Relaxed surfaces of BeGe2CdAs4 (I-4)

Miller indices refer to the conventional cell with roughly a = 5.7 Å, c = 11.0 Å. A slab's termination, or an adsorbate's site, needn't be the most stable one. Unless it was free, the lattice is the bulk crystal's, which may come from another functional.

A (100) slab (16 As, 4 Be, 4 Cd and 8 Ge atoms), relaxed in r2SCAN+rVV10:
32
Lattice="5.6394 0 0 0 11.1583 0 0 0 25.6646" pbc="T T F"
As 2.079 1.783 7.271
As 3.769 3.638 7.404
Ge 0.059 2.644 8.622
Cd 4.951 9.131 8.742
Ge 3.149 11.109 8.687
Be 3.071 5.015 9.031
As 1.211 4.372 9.882
As 4.109 6.845 9.9
As 1.42 9.967 10.089
As 4.533 1.253 10.217
Cd 2.818 2.853 11.303
Ge 2.743 8.335 11.343
Ge 5.579 5.65 11.486
Be 0.088 11.108 11.525
As 4.238 9.831 12.664
As 1.325 1.33 12.817
As 1.495 6.909 12.848
As 4.221 4.252 13
Be 2.731 5.529 14.139
Ge 2.88 0.071 14.178
Ge 0.077 2.756 14.322
Cd 0.001 8.433 14.361
As 3.926 6.832 15.447
As 1.4 4.388 15.576
As 4.35 1.266 15.764
As 1.609 9.951 15.783
Be 5.388 10.594 16.634
Cd 3.508 3.552 16.923
Ge 5.31 5.53 16.978
Ge 2.761 8.223 17.042
As 4.69 9.217 18.26
As 0.74 7.362 18.393

A (100) slab (16 As, 4 Be, 4 Cd and 8 Ge atoms), relaxed in r2SCAN+rVV10:
32
Lattice="5.6394 0 0 0 11.1583 0 0 0 25.9384" pbc="T T F"
As 2.105 7.374 7.234
As 3.637 9.29 7.151
Cd 0.143 8.431 8.593
Ge 0.798 2.302 8.786
Be 2.535 6.16 9.003
Ge 3.268 10.67 9.017
As 1.198 4.485 9.797
As 4.563 1.281 10.117
As 4.207 6.981 10.196
As 1.421 9.91 10.406
Cd 2.769 2.842 11.245
Ge 5.611 5.624 11.626
Ge 2.838 8.375 11.647
Be 0.007 11.154 11.668
As 1.31 1.33 12.882
As 4.309 9.827 12.945
As 4.15 4.248 12.994
As 1.509 6.91 13.057
Ge 2.848 0.044 14.312
Ge 5.621 2.796 14.291
Be 2.813 5.574 14.271
Cd 0.05 8.421 14.693
As 1.399 4.33 15.532
As 4.252 1.402 15.742
As 3.896 6.86 15.822
As 1.622 10.065 16.141
Be 0.284 0.58 16.936
Ge 5.191 5.091 16.921
Ge 2.022 7.881 17.152
Cd 2.677 2.852 17.346
As 0.714 1.795 18.705
As 4.822 3.71 18.787

A (211) slab (20 As, 5 Be, 5 Cd and 10 Ge atoms), relaxed in r2SCAN+rVV10 with the first 15 atoms held:
40
Lattice="6.8577 0 0 -0.0986 10.5178 0 0 0 26.4114" pbc="T T F"
As 2.394 2.261 11.091
Ge 3.33 8.25 11.495
As 1.002 8.83 11.841
Ge 2.22 4.492 12.11
As -0.042 5.342 12.563
Cd 1.11 0.734 12.725
As 5.527 1.536 12.945
Be 6.759 7.494 13.34
As 4.614 8.265 13.551
Ge 5.649 3.736 13.955
As 3.321 4.316 14.301
Ge 4.44 10.496 14.57
As 2.276 0.828 15.023
Cd 3.33 6.738 15.185
As 0.89 7.54 15.404
Ge 4.62 3.945 7.516
As 2.141 3.986 7.552
As 0.735 0.165 7.894
As -0.008 6.954 8.23
Cd 3.021 10.014 8.266
Be 1.757 5.822 8.836
Ge 1.088 2.355 9.009
As 5.569 2.77 9.432
Ge 0.026 8.938 9.578
Cd 5.831 5.362 10.081
As 4.641 9.847 10.181
As 3.275 6.033 10.504
Be 4.518 1.517 10.926
Be 2.294 2.97 15.862
As 0.121 3.689 16.08
Ge 1.025 9.666 16.504
As 5.495 10.358 16.81
Ge 0.083 5.987 16.984
Cd 5.166 2.381 17.392
As 4.729 6.744 17.539
Be 4.125 8.811 17.675
As 2.799 2.971 18.162
Ge 3.083 5.272 18.287
As 2.122 9.055 18.618
As 1.314 6.719 19.042

A (110) slab (12 As, 3 Be, 3 Cd and 6 Ge atoms), relaxed in r2SCAN+rVV10 with the first 8 atoms held:
24
Lattice="6.8577 0 0 -2.2202 6.4884 0 0 0 24.5468" pbc="T T F"
As 3.42 2.576 11.178
Cd 3.429 0 11.279
Ge -1.11 3.244 11.279
As -1.232 5.663 11.379
As 0.056 2.287 13.176
Be 0 0 13.272
Ge 2.319 3.244 13.272
As 2.492 5.695 13.369
As 3.074 2.548 7.149
As -1.224 5.953 7.153
Cd 5.425 3.408 7.651
Ge 3.138 0.321 7.758
As 2.373 5.506 9.108
Be 2.355 3.188 9.241
Ge 4.628 6.484 9.296
As 0.194 2.44 9.383
As -1.12 5.707 15.115
As 3.341 2.427 15.33
Ge 1.179 6.477 15.294
Cd -0.984 3.1 15.472
Ge 6.619 0.313 16.81
Be 1.97 3.368 16.798
As 2.245 5.655 17.338
As 0.176 2.414 17.792

A (103) slab (32 As, 8 Be, 8 Cd and 16 Ge atoms), relaxed in r2SCAN+rVV10 with the first 22 atoms held:
64
Lattice="10.5183 0 0 3.0236 10.866 0 0 0 26.7997" pbc="T T F"
As 6.639 2.688 11.365
As 8.151 8.121 11.365
Cd 8.154 0.658 11.847
Cd 9.666 6.091 11.847
As 10.576 1.444 12.251
As 12.088 6.877 12.251
Be 2.895 5.048 12.624
Be 4.407 10.481 12.624
As 3.536 0.334 12.921
As 5.048 5.767 12.921
Ge 6.642 4.005 13.4
Ge 8.154 9.438 13.4
As 8.841 4.86 13.957
As 10.353 10.293 13.957
Ge 10.39 2.963 14.176
Ge 11.902 8.396 14.176
As 2.104 3.95 14.47
As 3.616 9.383 14.47
Cd 3.619 1.92 14.952
Cd 5.131 7.353 14.952
As 6.041 2.706 15.356
As 7.553 8.139 15.356
As 7.496 2.563 7.556
Ge 5.157 2.412 7.924
As 8.26 7.376 7.957
As 0.471 1.504 8.102
As 1.973 6.82 8.12
Ge 8.742 0.751 8.515
Cd 3.815 4.892 8.598
Ge 10.202 6.13 8.621
As 6.455 5.904 8.985
Cd 5.143 10.599 8.956
As 4.651 0.313 9.072
Be 7.361 3.866 9.538
Be 8.768 9.142 9.478
As 10.975 9.775 9.784
As 9.529 4.31 9.938
Ge 12.721 8.077 10.242
Ge 0.751 2.671 10.277
As 2.934 3.655 10.782
As 4.399 8.984 10.8
Ge 4.402 1.699 11.12
Ge 5.964 7.092 11.074
Be 7.423 0.882 15.739
Be 8.83 6.344 15.735
As 9.558 1.624 16.082
As 10.981 7.032 16.064
Ge 1.931 5.144 16.596
Ge 3.657 10.63 16.613
As 4.144 6.068 16.965
As 2.885 0.585 17.069
Ge 5.847 4.38 17.202
Ge 7.462 9.544 17.339
As 9.711 10.595 17.637
As 7.892 5.651 17.693
Cd 11.62 8.774 17.902
Cd 9.463 3.341 18.182
Be 4.743 7.756 18.214
Be 3.031 2.425 18.281
As 1.457 3.988 18.637
Ge 7.009 1.853 18.722
As 3.398 9.481 18.72
As 6.911 7.673 18.885
As 5.022 3.117 19.12
